Relaxed structures from a DFT study of HBr adsorbed on bare TiN(100)

They can include metastable forms and reference structures, such as a clean host or a free molecule. Learned potentials proposed many of the starting structures, and made any amorphous part.

A slab (BrHN52Ti52), relaxed in r2SCAN+rVV10 with the first 52 atoms held:
106
Lattice="10.77 0 0 0 10.77 0 0 0 23" pbc="T T F"
N 0 0 5
Ti 2.071 0.414 5
N 4.142 0.828 5
Ti 6.213 1.243 5
N 8.285 1.657 5
Ti 10.356 2.071 5
N 1.657 2.485 5
Ti 3.728 2.9 5
N 5.799 3.314 5
Ti 7.87 3.728 5
N 9.941 4.142 5
Ti 1.243 4.557 5
N 3.314 4.971 5
Ti 5.385 5.385 5
N 7.456 5.799 5
Ti 9.527 6.213 5
N 0.828 6.628 5
Ti 2.9 7.042 5
N 4.971 7.456 5
Ti 7.042 7.87 5
N 9.113 8.285 5
Ti 0.414 8.699 5
N 2.485 9.113 5
Ti 4.557 9.527 5
N 6.628 9.941 5
Ti 8.699 10.356 5
Ti 0 0 7.112
N 2.071 0.414 7.112
Ti 4.142 0.828 7.112
N 6.213 1.243 7.112
Ti 8.285 1.657 7.112
N 10.356 2.071 7.112
Ti 1.657 2.485 7.112
N 3.728 2.9 7.112
Ti 5.799 3.314 7.112
N 7.87 3.728 7.112
Ti 9.941 4.142 7.112
N 1.243 4.557 7.112
Ti 3.314 4.971 7.112
N 5.385 5.385 7.112
Ti 7.456 5.799 7.112
N 9.527 6.213 7.112
Ti 0.828 6.628 7.112
N 2.9 7.042 7.112
Ti 4.971 7.456 7.112
N 7.042 7.87 7.112
Ti 9.113 8.285 7.112
N 0.414 8.699 7.112
Ti 2.485 9.113 7.112
N 4.557 9.527 7.112
Ti 6.628 9.941 7.112
N 8.699 10.356 7.112
Ti 2.078 0.412 9.225
N 4.142 0.831 9.239
Ti 6.21 1.258 9.229
N 8.283 1.655 9.239
Ti 10.346 2.072 9.223
N 1.657 2.486 9.236
Ti 3.752 2.902 9.225
Ti 7.851 3.72 9.225
N 9.938 4.141 9.235
Ti 1.246 4.563 9.212
N 3.314 4.969 9.238
Ti 5.386 5.364 9.222
N 7.457 5.8 9.239
Ti 9.536 6.212 9.215
N 0.829 6.626 9.234
Ti 2.893 7.04 9.215
N 4.971 7.451 9.234
Ti 7.044 7.873 9.223
N 9.114 8.283 9.235
Ti 0.415 8.69 9.215
N 2.487 9.111 9.235
Ti 4.558 9.535 9.223
N 6.625 9.944 9.239
Ti 8.692 10.356 9.225
N 0.003 10.768 9.235
N 5.801 3.314 9.266
Ti 4.048 0.819 11.228
Ti 8.379 1.665 11.227
Ti 1.635 2.493 11.224
Ti 9.942 4.153 11.224
Ti 3.297 4.965 11.233
Ti 7.47 5.818 11.235
Ti 0.829 6.624 11.229
Ti 4.964 7.433 11.224
Ti 9.127 8.284 11.227
Ti 2.49 9.098 11.227
Ti 6.637 9.842 11.224
Ti 0.022 10.762 11.227
N 3.711 2.897 11.337
N 7.888 3.731 11.337
N 2.064 0.409 11.389
N 10.362 2.074 11.389
Ti 5.785 3.441 11.373
N 1.242 4.562 11.373
N 5.378 5.403 11.366
N 9.537 6.213 11.374
N 2.893 7.042 11.373
N 7.049 7.86 11.391
N 0.416 8.691 11.376
N 4.554 9.522 11.378
N 8.703 10.348 11.378
N 6.225 1.193 11.463
H 6.182 1.405 12.477
Br 5.826 3.203 13.973

A slab (BrHN52Ti52), relaxed in r2SCAN+rVV10 with the first 52 atoms held:
106
Lattice="10.77 0 0 0 10.77 0 0 0 23" pbc="T T F"
N 0 0 5
Ti 2.071 0.414 5
N 4.142 0.828 5
Ti 6.213 1.243 5
N 8.285 1.657 5
Ti 10.356 2.071 5
N 1.657 2.485 5
Ti 3.728 2.9 5
N 5.799 3.314 5
Ti 7.87 3.728 5
N 9.941 4.142 5
Ti 1.243 4.557 5
N 3.314 4.971 5
Ti 5.385 5.385 5
N 7.456 5.799 5
Ti 9.527 6.213 5
N 0.828 6.628 5
Ti 2.9 7.042 5
N 4.971 7.456 5
Ti 7.042 7.87 5
N 9.113 8.285 5
Ti 0.414 8.699 5
N 2.485 9.113 5
Ti 4.557 9.527 5
N 6.628 9.941 5
Ti 8.699 10.356 5
Ti 0 0 7.112
N 2.071 0.414 7.112
Ti 4.142 0.828 7.112
N 6.213 1.243 7.112
Ti 8.285 1.657 7.112
N 10.356 2.071 7.112
Ti 1.657 2.485 7.112
N 3.728 2.9 7.112
Ti 5.799 3.314 7.112
N 7.87 3.728 7.112
Ti 9.941 4.142 7.112
N 1.243 4.557 7.112
Ti 3.314 4.971 7.112
N 5.385 5.385 7.112
Ti 7.456 5.799 7.112
N 9.527 6.213 7.112
Ti 0.828 6.628 7.112
N 2.9 7.042 7.112
Ti 4.971 7.456 7.112
N 7.042 7.87 7.112
Ti 9.113 8.285 7.112
N 0.414 8.699 7.112
Ti 2.485 9.113 7.112
N 4.557 9.527 7.112
Ti 6.628 9.941 7.112
N 8.699 10.356 7.112
Ti 2.064 0.417 9.225
N 4.14 0.83 9.235
Ti 6.22 1.243 9.224
N 8.287 1.654 9.239
Ti 10.355 2.064 9.224
N 1.655 2.487 9.235
Ti 3.727 2.908 9.215
N 5.799 3.315 9.235
Ti 7.868 3.725 9.223
N 9.941 4.147 9.234
Ti 1.249 4.558 9.215
N 3.313 4.973 9.234
Ti 5.377 5.386 9.215
N 7.455 5.798 9.239
Ti 9.527 6.234 9.221
N 0.828 6.629 9.238
Ti 2.897 7.035 9.212
N 4.974 7.457 9.235
Ti 7.061 7.878 9.225
Ti 0.39 8.696 9.225
N 2.485 9.112 9.236
Ti 4.566 9.527 9.223
N 6.629 9.943 9.239
Ti 8.702 10.339 9.229
N 0 10.767 9.24
N 9.111 8.284 9.267
Ti 0.094 0.009 11.228
Ti 4.121 0.836 11.227
Ti 8.276 1.755 11.224
Ti 1.652 2.5 11.227
Ti 5.786 3.314 11.227
Ti 9.949 4.164 11.223
Ti 3.313 4.974 11.229
Ti 7.443 5.78 11.235
Ti 0.846 6.633 11.233
Ti 4.97 7.445 11.224
Ti 2.508 9.105 11.224
Ti 6.534 9.933 11.228
N 7.024 7.866 11.336
N 0.431 8.701 11.337
N 2.078 0.419 11.389
N 6.21 1.249 11.378
N 10.358 2.075 11.379
N 3.726 2.907 11.375
N 7.864 3.738 11.391
N 1.25 4.556 11.373
N 5.376 5.385 11.374
N 9.535 6.194 11.365
N 2.9 7.036 11.373
Ti 9.128 8.157 11.373
N 4.551 9.523 11.389
N 8.688 10.404 11.464
H 8.73 10.192 12.48
Br 9.088 8.386 13.972

A slab (BrHN52Ti52), relaxed in r2SCAN+rVV10 with the first 52 atoms held:
106
Lattice="10.77 0 0 0 10.77 0 0 0 23" pbc="T T F"
N 0 0 5
Ti 2.071 0.414 5
N 4.142 0.828 5
Ti 6.213 1.243 5
N 8.285 1.657 5
Ti 10.356 2.071 5
N 1.657 2.485 5
Ti 3.728 2.9 5
N 5.799 3.314 5
Ti 7.87 3.728 5
N 9.941 4.142 5
Ti 1.243 4.557 5
N 3.314 4.971 5
Ti 5.385 5.385 5
N 7.456 5.799 5
Ti 9.527 6.213 5
N 0.828 6.628 5
Ti 2.9 7.042 5
N 4.971 7.456 5
Ti 7.042 7.87 5
N 9.113 8.285 5
Ti 0.414 8.699 5
N 2.485 9.113 5
Ti 4.557 9.527 5
N 6.628 9.941 5
Ti 8.699 10.356 5
Ti 0 0 7.112
N 2.071 0.414 7.112
Ti 4.142 0.828 7.112
N 6.213 1.243 7.112
Ti 8.285 1.657 7.112
N 10.356 2.071 7.112
Ti 1.657 2.485 7.112
N 3.728 2.9 7.112
Ti 5.799 3.314 7.112
N 7.87 3.728 7.112
Ti 9.941 4.142 7.112
N 1.243 4.557 7.112
Ti 3.314 4.971 7.112
N 5.385 5.385 7.112
Ti 7.456 5.799 7.112
N 9.527 6.213 7.112
Ti 0.828 6.628 7.112
N 2.9 7.042 7.112
Ti 4.971 7.456 7.112
N 7.042 7.87 7.112
Ti 9.113 8.285 7.112
N 0.414 8.699 7.112
Ti 2.485 9.113 7.112
N 4.557 9.527 7.112
Ti 6.628 9.941 7.112
N 8.699 10.356 7.112
N 0.001 0 9.239
Ti 2.079 0.413 9.215
N 4.143 0.827 9.234
Ti 6.207 1.241 9.214
N 8.285 1.652 9.234
Ti 10.358 2.073 9.222
N 1.657 2.484 9.235
Ti 3.729 2.891 9.215
N 5.801 3.312 9.235
Ti 7.871 3.735 9.224
N 9.939 4.145 9.239
Ti 1.236 4.556 9.224
N 3.316 4.969 9.235
Ti 5.392 5.383 9.225
N 7.456 5.801 9.239
Ti 9.524 6.229 9.229
N 0.827 6.626 9.239
Ti 2.89 7.042 9.222
N 4.971 7.457 9.236
Ti 7.066 7.873 9.225
Ti 0.395 8.691 9.224
N 2.482 9.112 9.235
Ti 4.56 9.534 9.212
N 6.628 9.94 9.238
Ti 8.699 10.335 9.222
N 9.115 8.285 9.267
Ti 0.013 0.019 11.234
Ti 4.143 0.825 11.229
Ti 8.277 1.634 11.224
Ti 1.67 2.485 11.227
Ti 5.804 3.299 11.227
Ti 9.95 4.044 11.224
Ti 3.335 4.963 11.227
Ti 7.363 5.79 11.228
Ti 0.922 6.636 11.227
Ti 4.948 7.463 11.224
Ti 2.486 9.124 11.224
Ti 6.611 9.936 11.233
N 7.025 7.867 11.337
N 0.432 8.703 11.336
N 2.08 0.413 11.374
N 6.206 1.243 11.373
N 10.363 2.061 11.391
N 3.73 2.892 11.375
N 7.868 3.724 11.379
N 1.246 4.55 11.378
N 5.378 5.38 11.389
N 2.905 7.045 11.389
Ti 9.098 8.412 11.373
N 4.556 9.533 11.373
N 8.691 10.374 11.367
N 9.538 6.165 11.461
H 9.497 6.375 12.477
Br 9.142 8.161 13.97

A slab (BrHN52Ti52), relaxed in r2SCAN+rVV10 with the first 52 atoms held:
106
Lattice="10.77 0 0 0 10.77 0 0 0 23" pbc="T T F"
N 0 0 5
Ti 2.071 0.414 5
N 4.142 0.828 5
Ti 6.213 1.243 5
N 8.285 1.657 5
Ti 10.356 2.071 5
N 1.657 2.485 5
Ti 3.728 2.9 5
N 5.799 3.314 5
Ti 7.87 3.728 5
N 9.941 4.142 5
Ti 1.243 4.557 5
N 3.314 4.971 5
Ti 5.385 5.385 5
N 7.456 5.799 5
Ti 9.527 6.213 5
N 0.828 6.628 5
Ti 2.9 7.042 5
N 4.971 7.456 5
Ti 7.042 7.87 5
N 9.113 8.285 5
Ti 0.414 8.699 5
N 2.485 9.113 5
Ti 4.557 9.527 5
N 6.628 9.941 5
Ti 8.699 10.356 5
Ti 0 0 7.112
N 2.071 0.414 7.112
Ti 4.142 0.828 7.112
N 6.213 1.243 7.112
Ti 8.285 1.657 7.112
N 10.356 2.071 7.112
Ti 1.657 2.485 7.112
N 3.728 2.9 7.112
Ti 5.799 3.314 7.112
N 7.87 3.728 7.112
Ti 9.941 4.142 7.112
N 1.243 4.557 7.112
Ti 3.314 4.971 7.112
N 5.385 5.385 7.112
Ti 7.456 5.799 7.112
N 9.527 6.213 7.112
Ti 0.828 6.628 7.112
N 2.9 7.042 7.112
Ti 4.971 7.456 7.112
N 7.042 7.87 7.112
Ti 9.113 8.285 7.112
N 0.414 8.699 7.112
Ti 2.485 9.113 7.112
N 4.557 9.527 7.112
Ti 6.628 9.941 7.112
N 8.699 10.356 7.112
Ti 2.074 0.417 9.223
N 4.143 0.828 9.235
Ti 6.214 1.234 9.215
N 8.286 1.655 9.235
Ti 10.357 2.079 9.224
N 1.654 2.488 9.239
Ti 3.721 2.9 9.225
N 5.801 3.313 9.235
Ti 7.877 3.726 9.225
N 9.941 4.145 9.239
Ti 1.24 4.573 9.229
N 3.312 4.969 9.239
Ti 5.375 5.386 9.223
N 7.456 5.8 9.236
Ti 9.551 6.216 9.225
Ti 2.88 7.034 9.224
N 4.967 7.455 9.235
Ti 7.045 7.878 9.212
N 9.113 8.284 9.238
Ti 0.415 8.678 9.221
N 2.487 9.114 9.239
Ti 4.565 9.526 9.215
N 6.628 9.94 9.234
Ti 8.692 10.354 9.215
N 0 10.765 9.234
N 0.83 6.628 9.267
Ti 4.155 0.829 11.227
Ti 8.289 1.642 11.227
Ti 1.666 2.387 11.224
Ti 5.82 3.306 11.227
Ti 9.847 4.134 11.228
Ti 3.408 4.98 11.228
Ti 7.434 5.807 11.225
Ti 4.972 7.468 11.224
Ti 9.096 8.279 11.233
Ti 2.499 9.133 11.234
Ti 6.628 9.938 11.229
Ti 10.763 10.748 11.223
N 9.51 6.211 11.337
N 2.917 7.046 11.336
N 2.078 0.404 11.391
N 6.215 1.236 11.375
N 10.353 2.067 11.379
N 3.732 2.893 11.378
N 7.863 3.723 11.389
N 5.39 5.389 11.389
Ti 0.813 6.756 11.373
N 7.041 7.876 11.373
N 0.406 8.719 11.365
N 4.565 9.527 11.374
N 8.692 10.356 11.373
N 1.253 4.508 11.463
H 1.211 4.72 12.479
Br 0.853 6.525 13.973

A slab (BrHN52Ti52), relaxed in r2SCAN+rVV10 with the first 52 atoms held:
106
Lattice="10.77 0 0 0 10.77 0 0 0 23" pbc="T T F"
N 0 0 5
Ti 2.071 0.414 5
N 4.142 0.828 5
Ti 6.213 1.243 5
N 8.285 1.657 5
Ti 10.356 2.071 5
N 1.657 2.485 5
Ti 3.728 2.9 5
N 5.799 3.314 5
Ti 7.87 3.728 5
N 9.941 4.142 5
Ti 1.243 4.557 5
N 3.314 4.971 5
Ti 5.385 5.385 5
N 7.456 5.799 5
Ti 9.527 6.213 5
N 0.828 6.628 5
Ti 2.9 7.042 5
N 4.971 7.456 5
Ti 7.042 7.87 5
N 9.113 8.285 5
Ti 0.414 8.699 5
N 2.485 9.113 5
Ti 4.557 9.527 5
N 6.628 9.941 5
Ti 8.699 10.356 5
Ti 0 0 7.112
N 2.071 0.414 7.112
Ti 4.142 0.828 7.112
N 6.213 1.243 7.112
Ti 8.285 1.657 7.112
N 10.356 2.071 7.112
Ti 1.657 2.485 7.112
N 3.728 2.9 7.112
Ti 5.799 3.314 7.112
N 7.87 3.728 7.112
Ti 9.941 4.142 7.112
N 1.243 4.557 7.112
Ti 3.314 4.971 7.112
N 5.385 5.385 7.112
Ti 7.456 5.799 7.112
N 9.527 6.213 7.112
Ti 0.828 6.628 7.112
N 2.9 7.042 7.112
Ti 4.971 7.456 7.112
N 7.042 7.87 7.112
Ti 9.113 8.285 7.112
N 0.414 8.699 7.112
Ti 2.485 9.113 7.112
N 4.557 9.527 7.112
Ti 6.628 9.941 7.112
N 8.699 10.356 7.112
Ti 2.047 0.411 9.225
N 4.142 0.828 9.236
Ti 6.223 1.242 9.222
N 8.286 1.659 9.239
Ti 10.359 2.055 9.229
N 1.657 2.482 9.239
Ti 3.721 2.902 9.224
N 5.797 3.315 9.235
Ti 7.877 3.728 9.225
N 9.944 4.139 9.239
Ti 1.242 4.549 9.224
N 3.312 4.972 9.235
Ti 5.384 5.394 9.215
N 7.456 5.8 9.235
Ti 9.525 6.211 9.223
N 0.828 6.632 9.234
Ti 2.906 7.044 9.215
N 4.97 7.458 9.234
Ti 7.034 7.871 9.215
N 9.112 8.284 9.239
Ti 0.414 8.719 9.221
N 2.485 9.114 9.238
Ti 4.554 9.52 9.212
N 6.631 9.942 9.235
Ti 8.718 10.364 9.225
N 10.768 -0.001 9.267
Ti 4.165 0.821 11.224
Ti 8.191 1.648 11.228
Ti 1.751 2.494 11.228
Ti 5.778 3.321 11.227
Ti 9.933 4.24 11.224
Ti 3.309 4.986 11.227
Ti 7.443 5.799 11.227
Ti 0.836 6.65 11.223
Ti 4.97 7.459 11.229
Ti 9.1 8.265 11.235
Ti 2.502 9.118 11.233
Ti 6.627 9.93 11.224
N 2.088 0.417 11.337
N 8.681 10.352 11.336
N 6.208 1.239 11.389
N 3.735 2.904 11.389
N 7.866 3.735 11.378
N 1.245 4.561 11.378
N 5.383 5.392 11.375
N 9.521 6.223 11.391
N 2.906 7.042 11.373
N 7.033 7.871 11.374
N 0.422 8.68 11.365
N 4.557 9.521 11.373
Ti 0.015 10.642 11.373
N 10.345 2.12 11.464
H 10.387 1.908 12.479
Br 10.745 0.104 13.972

A slab (BrHN52Ti52), relaxed in r2SCAN+rVV10 with the first 52 atoms held:
106
Lattice="10.77 0 0 0 10.77 0 0 0 23" pbc="T T F"
N 0 0 5
Ti 2.071 0.414 5
N 4.142 0.828 5
Ti 6.213 1.243 5
N 8.285 1.657 5
Ti 10.356 2.071 5
N 1.657 2.485 5
Ti 3.728 2.9 5
N 5.799 3.314 5
Ti 7.87 3.728 5
N 9.941 4.142 5
Ti 1.243 4.557 5
N 3.314 4.971 5
Ti 5.385 5.385 5
N 7.456 5.799 5
Ti 9.527 6.213 5
N 0.828 6.628 5
Ti 2.9 7.042 5
N 4.971 7.456 5
Ti 7.042 7.87 5
N 9.113 8.285 5
Ti 0.414 8.699 5
N 2.485 9.113 5
Ti 4.557 9.527 5
N 6.628 9.941 5
Ti 8.699 10.356 5
Ti 0 0 7.112
N 2.071 0.414 7.112
Ti 4.142 0.828 7.112
N 6.213 1.243 7.112
Ti 8.285 1.657 7.112
N 10.356 2.071 7.112
Ti 1.657 2.485 7.112
N 3.728 2.9 7.112
Ti 5.799 3.314 7.112
N 7.87 3.728 7.112
Ti 9.941 4.142 7.112
N 1.243 4.557 7.112
Ti 3.314 4.971 7.112
N 5.385 5.385 7.112
Ti 7.456 5.799 7.112
N 9.527 6.213 7.112
Ti 0.828 6.628 7.112
N 2.9 7.042 7.112
Ti 4.971 7.456 7.112
N 7.042 7.87 7.112
Ti 9.113 8.285 7.112
N 0.414 8.699 7.112
Ti 2.485 9.113 7.112
N 4.557 9.527 7.112
Ti 6.628 9.941 7.112
N 8.699 10.356 7.112
N 10.765 0 9.234
Ti 2.079 0.413 9.224
N 4.145 0.829 9.24
Ti 6.216 1.219 9.225
N 8.284 1.657 9.238
Ti 10.354 2.078 9.215
N 1.655 2.484 9.235
Ti 3.726 2.893 9.224
N 5.8 3.313 9.236
Ti 7.878 3.725 9.212
N 9.94 4.142 9.234
Ti 1.234 4.556 9.215
N 3.313 4.968 9.235
Ti 5.386 5.395 9.223
N 7.455 5.803 9.235
Ti 9.526 6.205 9.215
N 0.828 6.627 9.235
Ti 2.9 7.049 9.225
N 4.969 7.458 9.239
Ti 7.034 7.89 9.225
N 9.114 8.284 9.239
Ti 0.417 8.696 9.223
N 2.488 9.116 9.239
Ti 4.573 9.53 9.229
Ti 8.679 10.355 9.221
N 6.628 9.94 9.267
Ti 10.748 0.007 11.223
Ti 4.134 0.922 11.228
Ti 8.279 1.674 11.233
Ti 1.642 2.481 11.227
Ti 5.807 3.336 11.225
Ti 9.939 4.142 11.229
Ti 3.306 4.95 11.227
Ti 7.468 5.798 11.224
Ti 0.829 6.615 11.227
Ti 4.979 7.362 11.228
Ti 9.132 8.271 11.234
Ti 2.388 9.105 11.224
N 6.211 1.26 11.337
N 7.046 7.853 11.336
N 2.067 0.417 11.379
N 10.356 2.078 11.373
N 3.723 2.906 11.389
N 7.876 3.729 11.373
N 1.236 4.555 11.375
N 5.389 5.38 11.389
N 9.527 6.205 11.374
N 2.893 7.038 11.378
N 0.405 8.693 11.391
Ti 6.755 9.957 11.373
N 8.719 10.364 11.364
N 4.508 9.517 11.465
H 4.72 9.558 12.48
Br 6.528 9.918 13.971

A slab (BrHN52Ti52), relaxed in r2SCAN+rVV10 with the first 52 atoms held:
106
Lattice="10.77 0 0 0 10.77 0 0 0 23" pbc="T T F"
N 0 0 5
Ti 2.071 0.414 5
N 4.142 0.828 5
Ti 6.213 1.243 5
N 8.285 1.657 5
Ti 10.356 2.071 5
N 1.657 2.485 5
Ti 3.728 2.9 5
N 5.799 3.314 5
Ti 7.87 3.728 5
N 9.941 4.142 5
Ti 1.243 4.557 5
N 3.314 4.971 5
Ti 5.385 5.385 5
N 7.456 5.799 5
Ti 9.527 6.213 5
N 0.828 6.628 5
Ti 2.9 7.042 5
N 4.971 7.456 5
Ti 7.042 7.87 5
N 9.113 8.285 5
Ti 0.414 8.699 5
N 2.485 9.113 5
Ti 4.557 9.527 5
N 6.628 9.941 5
Ti 8.699 10.356 5
Ti 0 0 7.112
N 2.071 0.414 7.112
Ti 4.142 0.828 7.112
N 6.213 1.243 7.112
Ti 8.285 1.657 7.112
N 10.356 2.071 7.112
Ti 1.657 2.485 7.112
N 3.728 2.9 7.112
Ti 5.799 3.314 7.112
N 7.87 3.728 7.112
Ti 9.941 4.142 7.112
N 1.243 4.557 7.112
Ti 3.314 4.971 7.112
N 5.385 5.385 7.112
Ti 7.456 5.799 7.112
N 9.527 6.213 7.112
Ti 0.828 6.628 7.112
N 2.9 7.042 7.112
Ti 4.971 7.456 7.112
N 7.042 7.87 7.112
Ti 9.113 8.285 7.112
N 0.414 8.699 7.112
Ti 2.485 9.113 7.112
N 4.557 9.527 7.112
Ti 6.628 9.941 7.112
N 8.699 10.356 7.112
N -0.001 0 9.238
Ti 2.07 0.421 9.215
N 4.141 0.827 9.234
Ti 6.211 1.236 9.224
N 8.285 1.657 9.236
Ti 10.363 2.068 9.212
N 1.655 2.485 9.234
Ti 3.719 2.899 9.215
N 5.798 3.312 9.235
Ti 7.871 3.738 9.223
N 9.941 4.146 9.235
Ti 1.242 4.548 9.215
N 3.313 4.971 9.235
Ti 5.385 5.392 9.225
N 7.454 5.801 9.239
Ti 9.519 6.233 9.224
N 0.829 6.627 9.239
Ti 2.902 7.039 9.223
N 4.974 7.459 9.239
Ti 7.058 7.873 9.229
Ti 0.394 8.698 9.221
N 2.481 9.113 9.234
Ti 4.564 9.526 9.224
N 6.631 9.942 9.24
Ti 8.702 10.332 9.225
N 9.114 8.283 9.267
Ti 10.764 0.017 11.233
Ti 4.128 0.824 11.227
Ti 8.292 1.679 11.224
Ti 1.654 2.485 11.229
Ti 5.792 3.293 11.227
Ti 9.953 4.141 11.224
Ti 3.314 4.958 11.227
Ti 7.465 5.705 11.228
Ti 0.848 6.614 11.234
Ti 4.873 7.448 11.224
Ti 2.463 9.12 11.223
Ti 6.619 10.035 11.228
N 9.531 6.196 11.336
N 8.696 10.373 11.337
N 2.071 0.421 11.373
N 6.209 1.249 11.389
N 10.362 2.071 11.374
N 3.721 2.898 11.375
N 7.874 3.723 11.389
N 1.242 4.548 11.374
N 5.378 5.381 11.378
N 2.89 7.036 11.391
Ti 9.24 8.299 11.373
N 0.434 8.707 11.365
N 4.552 9.53 11.379
N 6.994 7.86 11.464
H 7.205 7.901 12.479
Br 9.011 8.26 13.972

A slab (BrHN52Ti52), relaxed in r2SCAN+rVV10 with the first 52 atoms held:
106
Lattice="10.77 0 0 0 10.77 0 0 0 23" pbc="T T F"
N 0 0 5
Ti 2.071 0.414 5
N 4.142 0.828 5
Ti 6.213 1.243 5
N 8.285 1.657 5
Ti 10.356 2.071 5
N 1.657 2.485 5
Ti 3.728 2.9 5
N 5.799 3.314 5
Ti 7.87 3.728 5
N 9.941 4.142 5
Ti 1.243 4.557 5
N 3.314 4.971 5
Ti 5.385 5.385 5
N 7.456 5.799 5
Ti 9.527 6.213 5
N 0.828 6.628 5
Ti 2.9 7.042 5
N 4.971 7.456 5
Ti 7.042 7.87 5
N 9.113 8.285 5
Ti 0.414 8.699 5
N 2.485 9.113 5
Ti 4.557 9.527 5
N 6.628 9.941 5
Ti 8.699 10.356 5
Ti 0 0 7.112
N 2.071 0.414 7.112
Ti 4.142 0.828 7.112
N 6.213 1.243 7.112
Ti 8.285 1.657 7.112
N 10.356 2.071 7.112
Ti 1.657 2.485 7.112
N 3.728 2.9 7.112
Ti 5.799 3.314 7.112
N 7.87 3.728 7.112
Ti 9.941 4.142 7.112
N 1.243 4.557 7.112
Ti 3.314 4.971 7.112
N 5.385 5.385 7.112
Ti 7.456 5.799 7.112
N 9.527 6.213 7.112
Ti 0.828 6.628 7.112
N 2.9 7.042 7.112
Ti 4.971 7.456 7.112
N 7.042 7.87 7.112
Ti 9.113 8.285 7.112
N 0.414 8.699 7.112
Ti 2.485 9.113 7.112
N 4.557 9.527 7.112
Ti 6.628 9.941 7.112
N 8.699 10.356 7.112
N 0 0 9.239
Ti 2.071 0.414 9.223
N 4.142 0.828 9.239
Ti 6.213 1.243 9.221
N 8.285 1.657 9.239
Ti 10.356 2.071 9.222
N 1.657 2.485 9.239
Ti 3.728 2.9 9.222
N 5.799 3.314 9.239
Ti 7.87 3.728 9.222
N 9.941 4.142 9.239
Ti 1.243 4.557 9.222
N 3.314 4.971 9.239
Ti 5.385 5.385 9.222
N 7.456 5.799 9.239
Ti 9.527 6.214 9.222
N 0.828 6.627 9.239
Ti 2.899 7.042 9.222
N 4.971 7.456 9.239
Ti 7.043 7.87 9.222
N 9.113 8.285 9.239
Ti 0.414 8.699 9.222
N 2.486 9.113 9.239
Ti 4.556 9.527 9.222
N 6.628 9.941 9.239
Ti 8.699 10.356 9.223
Ti -0.001 0.005 11.232
Ti 4.142 0.829 11.231
Ti 8.284 1.656 11.231
Ti 1.657 2.486 11.231
Ti 5.799 3.314 11.23
Ti 9.941 4.141 11.231
Ti 3.314 4.971 11.231
Ti 7.457 5.799 11.231
Ti 0.829 6.623 11.232
Ti 4.971 7.456 11.231
Ti 9.108 8.284 11.232
Ti 2.49 9.114 11.232
Ti 6.627 9.942 11.231
N 2.071 0.414 11.382
N 6.213 1.243 11.383
N 10.355 2.072 11.383
N 3.728 2.9 11.383
N 7.87 3.728 11.383
N 1.243 4.556 11.383
N 5.385 5.385 11.383
N 9.527 6.213 11.382
N 2.9 7.042 11.382
N 7.041 7.87 11.384
N 0.414 8.699 11.368
N 4.557 9.528 11.383
N 8.699 10.356 11.382
Br 0.276 8.79 14.344
H 0.202 8.837 15.774

A slab (BrHN52Ti52), relaxed in rev-vdW-DF2 with the first 52 atoms held:
106
Lattice="10.7851 0 0 0 10.7851 0 0 0 23.0322" pbc="T T F"
N 0 0 5.007
Ti 2.074 0.415 5.007
N 4.148 0.829 5.007
Ti 6.222 1.245 5.007
N 8.297 1.659 5.007
Ti 10.37 2.074 5.007
N 1.659 2.489 5.007
Ti 3.733 2.904 5.007
N 5.807 3.319 5.007
Ti 7.881 3.733 5.007
N 9.955 4.148 5.007
Ti 1.245 4.563 5.007
N 3.319 4.978 5.007
Ti 5.393 5.393 5.007
N 7.466 5.807 5.007
Ti 9.54 6.222 5.007
N 0.829 6.637 5.007
Ti 2.904 7.052 5.007
N 4.978 7.466 5.007
Ti 7.052 7.881 5.007
N 9.126 8.297 5.007
Ti 0.415 8.711 5.007
N 2.489 9.126 5.007
Ti 4.563 9.54 5.007
N 6.637 9.955 5.007
Ti 8.711 10.37 5.007
Ti 0 0 7.122
N 2.074 0.415 7.122
Ti 4.148 0.829 7.122
N 6.222 1.245 7.122
Ti 8.297 1.659 7.122
N 10.37 2.074 7.122
Ti 1.659 2.489 7.122
N 3.733 2.904 7.122
Ti 5.807 3.319 7.122
N 7.881 3.733 7.122
Ti 9.955 4.148 7.122
N 1.245 4.563 7.122
Ti 3.319 4.978 7.122
N 5.393 5.393 7.122
Ti 7.466 5.807 7.122
N 9.54 6.222 7.122
Ti 0.829 6.637 7.122
N 2.904 7.052 7.122
Ti 4.978 7.466 7.122
N 7.052 7.881 7.122
Ti 9.126 8.297 7.122
N 0.415 8.711 7.122
Ti 2.489 9.126 7.122
N 4.563 9.54 7.122
Ti 6.637 9.955 7.122
N 8.711 10.37 7.122
Ti 2.072 0.42 9.224
N 4.146 0.828 9.248
Ti 6.22 1.239 9.232
N 8.297 1.659 9.249
Ti 10.376 2.072 9.221
N 1.657 2.488 9.248
Ti 3.726 2.903 9.224
N 5.806 3.316 9.248
Ti 7.881 3.741 9.23
N 9.955 4.151 9.248
Ti 1.244 4.556 9.224
N 3.318 4.977 9.248
Ti 5.392 5.398 9.233
Ti 9.533 6.242 9.234
Ti 2.905 7.05 9.23
Ti 7.069 7.884 9.242
Ti 0.395 8.71 9.23
N 2.484 9.126 9.247
Ti 4.57 9.54 9.232
Ti 8.715 10.347 9.235
N -0.001 0 9.251
N 7.465 5.808 9.252
N 0.831 6.636 9.252
N 4.98 7.469 9.253
N 9.127 8.294 9.276
N 6.64 9.956 9.253
Ti 10.781 0.018 11.246
Ti 4.133 0.826 11.241
Ti 8.304 1.679 11.238
Ti 1.656 2.489 11.243
Ti 5.799 3.299 11.242
Ti 9.966 4.147 11.238
Ti 3.318 4.965 11.242
Ti 7.475 5.716 11.241
Ti 0.848 6.623 11.248
Ti 4.883 7.457 11.238
Ti 2.469 9.133 11.237
Ti 6.627 10.046 11.242
N 2.075 0.421 11.387
N 6.218 1.251 11.402
N 10.376 2.074 11.388
N 3.727 2.902 11.39
N 7.885 3.728 11.402
N 1.244 4.555 11.389
N 5.386 5.388 11.392
N 9.544 6.204 11.352
N 2.894 7.046 11.403
Ti 9.25 8.312 11.382
N 0.434 8.719 11.38
N 4.559 9.543 11.392
N 8.708 10.387 11.353
N 7.004 7.87 11.484
H 7.226 7.914 12.508
Br 9.023 8.272 13.986
